Relaxed structures: Fm-3m ScS(100) on P-4m2 Ga2AsP(001) [zincblende (100)]

9 cells of ScS(100) on 8 of Ga2AsP(001), with [01-1] along [110]; the film is strained by +0.2% and +0.2% in the plane and +0.1% along its normal. The learned potential PET-MAD placed the film on the substrate, for up to three pairs of terminations. DFT then relaxed up to 6 Å on each side of the interface, with the rest of the substrate held and the rest of the film rigid, and the same atoms of each slab alone.

The interface (32 As, 64 Ga, 32 P, 45 S and 45 Sc atoms), relaxed in r2SCAN+rVV10:
218
Lattice="7.8245 7.8245 0 -7.8245 7.8245 0 0 0 48" pbc="T T F"
Ga -1.956 3.915 7.401
Ga -5.868 7.827 7.401
Ga 1.956 7.827 7.401
Ga -1.956 11.739 7.401
As 0.32 3.918 7.515
As 3.591 3.916 7.52
As -3.592 7.83 7.515
As -0.322 7.828 7.52
As 4.232 7.83 7.515
As 7.503 7.828 7.52
As 0.32 11.743 7.515
As 3.591 11.741 7.52
Ga -0.001 1.961 9.043
Ga -3.913 5.873 9.043
Ga 0.001 5.872 9.046
Ga 3.911 5.873 9.043
Ga -3.911 9.784 9.046
Ga -0.001 9.785 9.043
Ga 3.913 9.784 9.046
Ga 0.001 13.697 9.046
P -1.954 1.963 10.42
P -5.866 5.875 10.42
P -1.957 5.862 10.42
P 1.959 5.875 10.42
P -5.869 9.774 10.42
P -1.954 9.788 10.42
P 1.955 9.774 10.42
P -1.957 13.686 10.42
Ga -1.956 3.912 11.751
Ga 1.956 3.912 11.751
Ga -5.868 7.824 11.751
Ga -1.956 7.824 11.751
Ga 1.956 7.824 11.751
Ga 5.868 7.824 11.751
Ga -1.956 11.737 11.751
Ga 1.956 11.737 11.751
As 0 0 13.19
As -3.912 3.912 13.19
As 0 3.912 13.19
As 3.912 3.912 13.19
As -3.912 7.824 13.19
As 0 7.824 13.19
As 3.912 7.824 13.19
As 0 11.737 13.19
Ga 0 1.956 14.629
Ga -3.912 5.868 14.629
Ga 0 5.868 14.629
Ga 3.912 5.868 14.629
Ga -3.912 9.781 14.629
Ga 0 9.781 14.629
Ga 3.912 9.781 14.629
Ga 0 13.693 14.629
P -1.956 1.956 15.97
P 1.956 1.956 15.97
P -5.868 5.868 15.97
P -1.956 5.868 15.97
P 1.956 5.868 15.97
P 5.868 5.868 15.97
P -1.956 9.781 15.97
P 1.956 9.781 15.97
Ga -1.956 3.912 17.312
Ga 1.956 3.912 17.312
Ga -5.868 7.824 17.312
Ga -1.956 7.824 17.312
Ga 1.956 7.824 17.312
Ga 5.868 7.824 17.312
Ga -1.956 11.737 17.312
Ga 1.956 11.737 17.312
As 0 0 18.751
As -3.912 3.912 18.751
As 0 3.912 18.751
As 3.912 3.912 18.751
As -3.912 7.824 18.751
As 0 7.824 18.751
As 3.912 7.824 18.751
As 0 11.737 18.751
Ga 0 1.956 20.19
Ga -3.912 5.868 20.19
Ga 0 5.868 20.19
Ga 3.912 5.868 20.19
Ga -3.912 9.781 20.19
Ga 0 9.781 20.19
Ga 3.912 9.781 20.19
Ga 0 13.693 20.19
P -1.956 1.956 21.532
P 1.956 1.956 21.532
P -5.868 5.868 21.532
P -1.956 5.868 21.532
P 1.956 5.868 21.532
P 5.868 5.868 21.532
P -1.956 9.781 21.532
P 1.956 9.781 21.532
Ga 1.959 7.825 22.809
Ga -1.956 3.912 22.876
Ga 1.963 3.892 22.858
Ga -2.055 7.821 22.858
Ga 5.966 7.827 22.86
Ga -1.955 11.736 22.878
Ga 1.95 11.756 22.858
Ga -5.871 7.825 22.967
As -0.042 7.756 24.133
As 3.956 7.892 24.142
As -3.927 3.94 24.291
As 0.016 3.873 24.292
As 3.901 3.904 24.305
As 0.014 11.741 24.304
As -0.007 0.019 24.484
As -3.908 7.804 24.478
Ga 0.045 5.88 25.63
Ga 3.935 5.998 25.56
Ga -0.021 9.645 25.557
Ga 3.874 9.765 25.647
Ga -0.068 2.071 25.929
Ga -3.854 5.75 25.914
Ga -3.875 9.844 25.889
Ga -0.036 13.623 25.889
P 1.985 6.232 26.913
P 1.923 9.394 26.909
P -1.717 5.686 27.131
P 5.663 5.711 27.107
P -1.744 9.942 27.107
P 5.624 9.971 27.163
P 1.921 2.087 27.281
P 1.994 13.545 27.279
Ga 2.764 4.228 27.693
Ga 1.162 11.401 27.689
Ga -2.325 7.818 27.869
Ga 6.239 7.836 27.874
Sc 1.967 7.81 29.048
Sc 4.588 5.138 29.565
Sc -0.752 5.234 29.609
Sc -0.649 10.472 29.57
Sc 4.691 10.38 29.706
Sc 2.03 2.563 29.899
Sc 1.91 13.048 29.897
S -0.56 7.83 30.047
S -0.585 2.633 30.129
S -3.288 5.159 30.121
S 4.497 7.772 30.054
S 1.889 5.237 30.168
S -5.852 7.805 30.184
S -3.215 10.402 30.2
S 2.047 10.373 30.167
S -0.669 13.034 30.196
Sc -3.331 7.787 30.321
Sc 7.276 7.819 30.316
S 4.591 10.407 32.645
Sc -0.632 2.586 32.741
S 1.98 2.6 32.686
Sc -3.245 5.196 32.739
S -0.643 5.2 32.655
Sc 1.961 5.225 32.738
S 4.567 5.196 32.662
Sc -0.625 7.801 32.707
S 1.972 7.803 32.719
Sc 4.569 7.805 32.706
S -0.622 10.41 32.659
Sc 1.987 10.38 32.737
S 1.967 13.006 32.684
Sc -5.85 7.803 32.755
S -3.225 7.794 32.796
S 7.171 7.812 32.794
Sc -3.229 10.391 32.763
Sc -0.651 13.037 32.763
S -0.636 2.587 35.323
Sc 1.972 2.587 35.323
S -3.244 5.195 35.323
Sc -0.636 5.195 35.323
S 1.972 5.195 35.323
Sc 4.581 5.195 35.323
S -5.852 7.803 35.323
Sc -3.244 7.803 35.323
S -0.636 7.803 35.323
Sc 1.972 7.803 35.323
S 4.581 7.803 35.323
Sc 7.189 7.803 35.323
S -3.244 10.411 35.323
Sc -0.636 10.411 35.323
S 1.972 10.411 35.323
Sc 4.581 10.411 35.323
S -0.636 13.02 35.323
Sc 1.972 13.02 35.323
Sc -0.637 2.582 37.947
S 1.97 2.581 37.865
Sc -3.245 5.19 37.947
S -0.638 5.189 37.865
Sc 1.971 5.19 37.947
S 4.578 5.189 37.865
Sc -5.853 7.798 37.947
S -3.247 7.797 37.865
Sc -0.637 7.798 37.947
S 1.97 7.797 37.865
Sc 4.579 7.798 37.947
S 7.186 7.797 37.865
Sc -3.245 10.406 37.947
S -0.638 10.405 37.865
Sc 1.971 10.406 37.947
S 4.578 10.405 37.865
Sc -0.637 13.014 37.947
S 1.97 13.014 37.865
Sc 1.969 2.584 40.326
Sc -0.639 5.192 40.326
Sc 4.577 5.192 40.326
Sc -3.247 7.8 40.326
Sc 1.969 7.8 40.326
Sc 7.186 7.8 40.326
Sc -0.639 10.408 40.326
Sc 4.577 10.408 40.326
Sc 1.969 13.016 40.326
S -0.639 2.583 40.629
S -3.247 5.191 40.629
S 1.969 5.191 40.629
S -5.855 7.799 40.629
S -0.639 7.799 40.629
S 4.577 7.799 40.629
S -3.247 10.407 40.629
S 1.969 10.407 40.629
S -0.639 13.016 40.629

The strained slab of Fm-3m ScS(100) alone (45 S and 45 Sc atoms), relaxed in r2SCAN+rVV10:
90
Lattice="7.8245 7.8245 0 -7.8245 7.8245 0 0 0 24" pbc="T T F"
S -0.635 2.582 6.656
S -3.243 5.19 6.657
S 1.973 5.19 6.656
S -5.851 7.798 6.657
S -0.635 7.798 6.657
S 4.582 7.798 6.657
S -3.243 10.406 6.657
S 1.973 10.406 6.657
S -0.635 13.014 6.657
Sc 1.972 2.582 7.003
Sc -0.635 5.189 7.003
Sc 4.581 5.19 7.003
Sc -3.244 7.798 7.003
Sc 1.973 7.798 7.003
Sc 7.19 7.799 7.003
Sc -0.635 10.406 7.003
Sc 4.582 10.406 7.003
Sc 1.973 13.015 7.003
Sc -0.633 2.581 9.344
Sc -3.242 5.189 9.344
Sc 1.974 5.189 9.344
Sc -5.851 7.798 9.344
Sc -0.633 7.798 9.344
Sc 4.582 7.798 9.344
Sc -3.241 10.406 9.344
Sc 1.973 10.405 9.344
Sc -0.633 13.013 9.344
S 1.975 2.581 9.466
S -0.634 5.19 9.466
S 4.582 5.19 9.465
S -3.242 7.798 9.465
S 1.975 7.798 9.465
S 7.19 7.798 9.466
S -0.634 10.406 9.466
S 4.582 10.406 9.465
S 1.975 13.014 9.466
S -0.633 2.584 12.005
Sc 1.975 2.584 12.005
S -3.241 5.193 12.005
Sc -0.633 5.193 12.005
S 1.975 5.193 12.005
Sc 4.583 5.193 12.005
S -5.849 7.801 12.005
Sc -3.241 7.801 12.005
S -0.633 7.801 12.005
Sc 1.975 7.801 12.005
S 4.583 7.801 12.005
Sc 7.191 7.801 12.005
S -3.241 10.409 12.005
Sc -0.633 10.409 12.005
S 1.975 10.409 12.005
Sc 4.583 10.409 12.005
S -0.633 13.017 12.005
Sc 1.975 13.017 12.005
S 1.973 2.579 14.547
S -0.636 5.187 14.547
S 4.581 5.187 14.547
S -3.244 7.795 14.547
S 1.973 7.795 14.547
S 7.189 7.795 14.547
S -0.636 10.403 14.547
S 4.581 10.403 14.547
S 1.973 13.011 14.547
Sc -0.634 2.579 14.628
Sc -3.242 5.187 14.628
Sc 1.974 5.187 14.628
Sc -5.851 7.795 14.628
Sc -0.634 7.795 14.628
Sc 4.582 7.795 14.628
Sc -3.242 10.403 14.628
Sc 1.974 10.403 14.628
Sc -0.634 13.012 14.628
Sc 1.972 2.581 17.007
Sc -0.636 5.189 17.007
Sc 4.58 5.189 17.007
Sc -3.244 7.797 17.007
Sc 1.972 7.797 17.007
Sc 7.188 7.797 17.007
Sc -0.636 10.405 17.007
Sc 4.58 10.405 17.007
Sc 1.972 13.014 17.007
S -0.636 2.58 17.31
S -3.244 5.189 17.31
S 1.972 5.189 17.31
S -5.852 7.797 17.31
S -0.636 7.797 17.31
S 4.58 7.797 17.31
S -3.244 10.405 17.31
S 1.972 10.405 17.31
S -0.636 13.013 17.31

The interface (32 As, 64 Ga, 32 P, 45 S and 45 Sc atoms), relaxed in r2SCAN+rVV10:
218
Lattice="7.8245 7.8245 0 -7.8245 7.8245 0 0 0 48" pbc="T T F"
Ga -0.003 5.868 7.384
Ga -3.915 9.78 7.384
Ga 3.91 9.78 7.384
Ga -0.003 13.692 7.384
P -1.734 1.958 7.498
P 1.727 1.96 7.501
P -5.646 5.87 7.498
P -2.185 5.872 7.501
P 2.178 5.87 7.498
P 5.64 5.872 7.501
P -1.734 9.783 7.498
P 1.727 9.784 7.501
Ga -1.958 3.914 8.927
Ga 1.952 3.914 8.93
Ga -5.87 7.826 8.927
Ga -1.961 7.826 8.93
Ga 1.954 7.826 8.927
Ga 5.864 7.826 8.93
Ga -1.958 11.738 8.927
Ga 1.952 11.738 8.93
As -0.003 0.003 10.39
As -3.915 3.915 10.39
As -0.002 3.91 10.391
As 3.909 3.915 10.39
As -3.914 7.822 10.391
As -0.003 7.827 10.39
As 3.91 7.822 10.391
As -0.002 11.735 10.391
Ga 0 1.956 11.814
Ga -3.912 5.868 11.814
Ga 0 5.868 11.814
Ga 3.912 5.868 11.814
Ga -3.912 9.781 11.814
Ga 0 9.781 11.814
Ga 3.912 9.781 11.814
Ga 0 13.693 11.814
P -1.956 1.956 13.156
P 1.956 1.956 13.156
P -5.868 5.868 13.156
P -1.956 5.868 13.156
P 1.956 5.868 13.156
P 5.868 5.868 13.156
P -1.956 9.781 13.156
P 1.956 9.781 13.156
Ga -1.956 3.912 14.497
Ga 1.956 3.912 14.497
Ga -5.868 7.824 14.497
Ga -1.956 7.824 14.497
Ga 1.956 7.824 14.497
Ga 5.868 7.824 14.497
Ga -1.956 11.737 14.497
Ga 1.956 11.737 14.497
As 0 0 15.936
As -3.912 3.912 15.936
As 0 3.912 15.936
As 3.912 3.912 15.936
As -3.912 7.824 15.936
As 0 7.824 15.936
As 3.912 7.824 15.936
As 0 11.737 15.936
Ga 0 1.956 17.375
Ga -3.912 5.868 17.375
Ga 0 5.868 17.375
Ga 3.912 5.868 17.375
Ga -3.912 9.781 17.375
Ga 0 9.781 17.375
Ga 3.912 9.781 17.375
Ga 0 13.693 17.375
P -1.956 1.956 18.717
P 1.956 1.956 18.717
P -5.868 5.868 18.717
P -1.956 5.868 18.717
P 1.956 5.868 18.717
P 5.868 5.868 18.717
P -1.956 9.781 18.717
P 1.956 9.781 18.717
Ga -1.956 3.912 20.059
Ga 1.956 3.912 20.059
Ga -5.868 7.824 20.059
Ga -1.956 7.824 20.059
Ga 1.956 7.824 20.059
Ga 5.868 7.824 20.059
Ga -1.956 11.737 20.059
Ga 1.956 11.737 20.059
As 0 0 21.498
As -3.912 3.912 21.498
As 0 3.912 21.498
As 3.912 3.912 21.498
As -3.912 7.824 21.498
As 0 7.824 21.498
As 3.912 7.824 21.498
As 0 11.737 21.498
Ga 0.004 1.938 22.916
Ga -3.998 5.864 22.919
Ga 0 5.868 22.881
Ga 3.999 5.872 22.919
Ga -3.912 9.78 22.938
Ga -0.004 9.799 22.916
Ga 3.912 9.78 22.938
Ga 0.002 13.693 23.019
P -1.999 5.814 24.125
P 1.999 5.92 24.126
P 1.938 1.954 24.263
P -1.938 9.78 24.262
P 1.936 9.804 24.256
P 5.888 9.753 24.256
P 5.856 5.887 24.42
P 1.971 13.671 24.422
Ga -1.977 7.71 25.45
Ga -1.94 3.921 25.51
Ga 1.978 4.024 25.451
Ga 1.94 7.812 25.511
Ga -5.848 7.879 25.73
Ga -1.976 11.678 25.73
Ga 5.812 7.931 25.779
Ga 2.012 11.625 25.779
As 0.023 4.283 26.9
As -0.023 7.445 26.9
As -3.723 8.056 27.076
As 3.681 8.101 27.131
As -4.1 11.502 27.076
As 4.143 11.458 27.129
As 0.033 11.777 27.252
As -0.033 15.602 27.252
Ga 0.836 2.196 27.7
Ga -0.833 9.533 27.699
Ga -4.296 5.845 27.881
Ga 4.297 5.888 27.881
Sc 0.001 5.861 29.137
Sc 2.598 3.182 29.633
Sc -2.593 8.538 29.633
Sc -2.702 3.282 29.809
Sc 2.706 8.438 29.814
Sc 0.07 0.624 29.943
Sc -0.066 11.095 29.943
S 2.539 5.823 30.079
S -2.536 5.897 30.078
S -0.068 3.297 30.201
S -5.174 8.449 30.233
S 0.071 8.422 30.202
S 5.276 8.499 30.154
S 2.553 11.044 30.153
S -2.646 11.095 30.233
S 0.002 13.684 30.239
Sc -5.294 5.846 30.349
Sc 5.298 5.874 30.348
S 0.011 0.657 32.716
S -2.617 3.256 32.671
S 2.596 3.251 32.69
Sc -2.596 5.857 32.728
S 0.002 5.859 32.748
Sc 2.599 5.86 32.728
S -2.592 8.467 32.69
S 2.621 8.462 32.671
S -0.007 11.061 32.715
Sc -0.012 3.281 32.767
S -5.195 5.85 32.825
S 5.199 5.868 32.824
Sc 0.016 8.437 32.768
Sc -5.198 8.452 32.794
Sc 5.223 8.47 32.765
Sc -2.623 11.09 32.794
Sc 2.605 11.072 32.764
Sc 0.002 13.683 32.793
Sc 0.001 0.642 35.352
Sc -2.607 3.251 35.352
S 0.002 3.251 35.352
Sc 2.61 3.251 35.352
Sc -5.215 5.859 35.352
S -2.607 5.859 35.352
Sc 0.001 5.859 35.352
S 2.61 5.859 35.352
Sc 5.218 5.859 35.352
S -5.215 8.467 35.352
Sc -2.607 8.467 35.352
S 0.002 8.467 35.352
Sc 2.61 8.467 35.352
S 5.218 8.467 35.352
S -2.607 11.075 35.352
Sc 0.001 11.075 35.352
S 2.61 11.075 35.352
S 0.002 13.683 35.352
S -0.001 0.637 37.894
S -2.609 3.245 37.894
S 2.607 3.245 37.894
S -5.218 5.853 37.894
S -0.001 5.853 37.894
S 5.215 5.853 37.894
S -2.609 8.461 37.894
S 2.607 8.461 37.894
S -0.001 11.069 37.894
Sc 0 3.245 37.975
Sc -2.608 5.853 37.975
Sc 2.608 5.853 37.975
Sc -5.216 8.461 37.975
Sc 0 8.461 37.975
Sc 5.216 8.461 37.975
Sc -2.608 11.07 37.975
Sc 2.608 11.07 37.975
Sc 0 13.678 37.975
Sc -0.002 0.639 40.355
Sc -2.61 3.247 40.355
Sc 2.606 3.247 40.355
Sc -5.218 5.855 40.355
Sc -0.002 5.855 40.355
Sc 5.215 5.855 40.355
Sc -2.61 8.464 40.355
Sc 2.606 8.464 40.355
Sc -0.002 11.072 40.355
S -0.002 3.247 40.658
S -2.61 5.855 40.658
S 2.607 5.855 40.658
S -5.218 8.463 40.658
S -0.002 8.463 40.658
S 5.215 8.463 40.658
S -2.61 11.071 40.658
S 2.606 11.071 40.658
S -0.002 13.679 40.658
